Relaxed crystal structures

Rb2NaGaBi2 (Ibam), relaxed in r2SCAN+rVV10:
{"group": "Ibam", "cell": {"a": 7.308, "b": 16.317, "c": 7.251}, "sites": [["Rb", "8j", 0.2364, 0.1673, 0], ["Na", "4a", 0, 0, 0.25], ["Ga", "4b", 0.5, 0, 0.25], ["Bi", "8j", 0.2077, 0.4037, 0]]}

Cs2NaGaP2 (Ibam), relaxed in r2SCAN+rVV10:
{"group": "Ibam", "cell": {"a": 6.704, "b": 15.88, "c": 6.446}, "sites": [["Cs", "8j", 0.2316, 0.1743, 0], ["Na", "4a", 0, 0, 0.25], ["Ga", "4b", 0.5, 0, 0.25], ["P", "8j", 0.198, 0.4187, 0]]}

Rb2NaGaP2 (Ibam), relaxed in r2SCAN+rVV10:
{"group": "Ibam", "cell": {"a": 6.635, "b": 15.001, "c": 6.416}, "sites": [["Rb", "8j", 0.2352, 0.1739, 0], ["Na", "4a", 0, 0, 0.25], ["Ga", "4b", 0.5, 0, 0.25], ["P", "8j", 0.199, 0.4128, 0]]}

V2Co2GaSb (I-42d), relaxed in r2SCAN+rVV10:
{"group": "I-42d", "cell": {"a": 5.616, "c": 11.204}, "sites": [["Ga", "4a", 0, 0, 0], ["Sb", "4b", 0, 0, 0.5], ["Co", "8d", 0.2421, 0.25, 0.125], ["V", "8c", 0, 0, 0.2419]]}

Nb2Co2GaSb (I-42d), relaxed in r2SCAN+rVV10:
{"group": "I-42d", "cell": {"a": 5.801, "c": 11.569}, "sites": [["Ga", "4a", 0, 0, 0], ["Sb", "4b", 0, 0, 0.5], ["Co", "8d", 0.2484, 0.25, 0.125], ["Nb", "8c", 0, 0, 0.2429]]}

Cu2GaSe2Br (I-4m2), relaxed in r2SCAN+rVV10:
{"group": "I-4m2", "cell": {"a": 3.935, "c": 16.895}, "sites": [["Ga", "2a", 0, 0, 0], ["Cu", "4e", 0, 0, 0.3396], ["Se", "4f", 0, 0.5, 0.0853], ["Br", "2d", 0, 0.5, 0.75]]}

Cu2GaSe2I (I-4m2), relaxed in r2SCAN+rVV10:
{"group": "I-4m2", "cell": {"a": 4, "c": 17.353}, "sites": [["Ga", "2a", 0, 0, 0], ["Cu", "4e", 0, 0, 0.3461], ["Se", "4f", 0, 0.5, 0.0818], ["I", "2d", 0, 0.5, 0.75]]}

Cu2GaSe2I (P-4m2), relaxed in r2SCAN+rVV10:
{"group": "P-4m2", "cell": {"a": 3.997, "c": 17.371}, "sites": [["Cu", "1a", 0, 0, 0], ["Se", "2g", 0, 0.5, 0.0758], ["Ga", "2f", 0.5, 0.5, 0.1574], ["Se", "2g", 0, 0.5, 0.7607], ["Cu", "2e", 0, 0, 0.3113], ["I", "2g", 0, 0.5, 0.4075], ["Cu", "1c", 0.5, 0.5, 0.5]]}

Cu2GaSe2I (Cmc21), relaxed in r2SCAN+rVV10:
{"group": "Cmc2_1", "cell": {"a": 3.972, "b": 21.138, "c": 6.608}, "sites": [["Ga", "4a", 0, 0.4486, 0], ["Se", "4a", 0, 0.4446, 0.371], ["Se", "4a", 0, 0.8926, 0.8725], ["Cu", "4a", 0, 0.9005, 0.5126], ["I", "4a", 0, 0.7813, 0.3894], ["Cu", "4a", 0, 0.7891, 1.0016]]}

Cu2GaS2Br (I-4m2), relaxed in r2SCAN+rVV10:
{"group": "I-4m2", "cell": {"a": 3.771, "c": 16.497}, "sites": [["Ga", "2a", 0, 0, 0], ["Cu", "4e", 0, 0, 0.3484], ["S", "4f", 0, 0.5, 0.081], ["Br", "2d", 0, 0.5, 0.75]]}
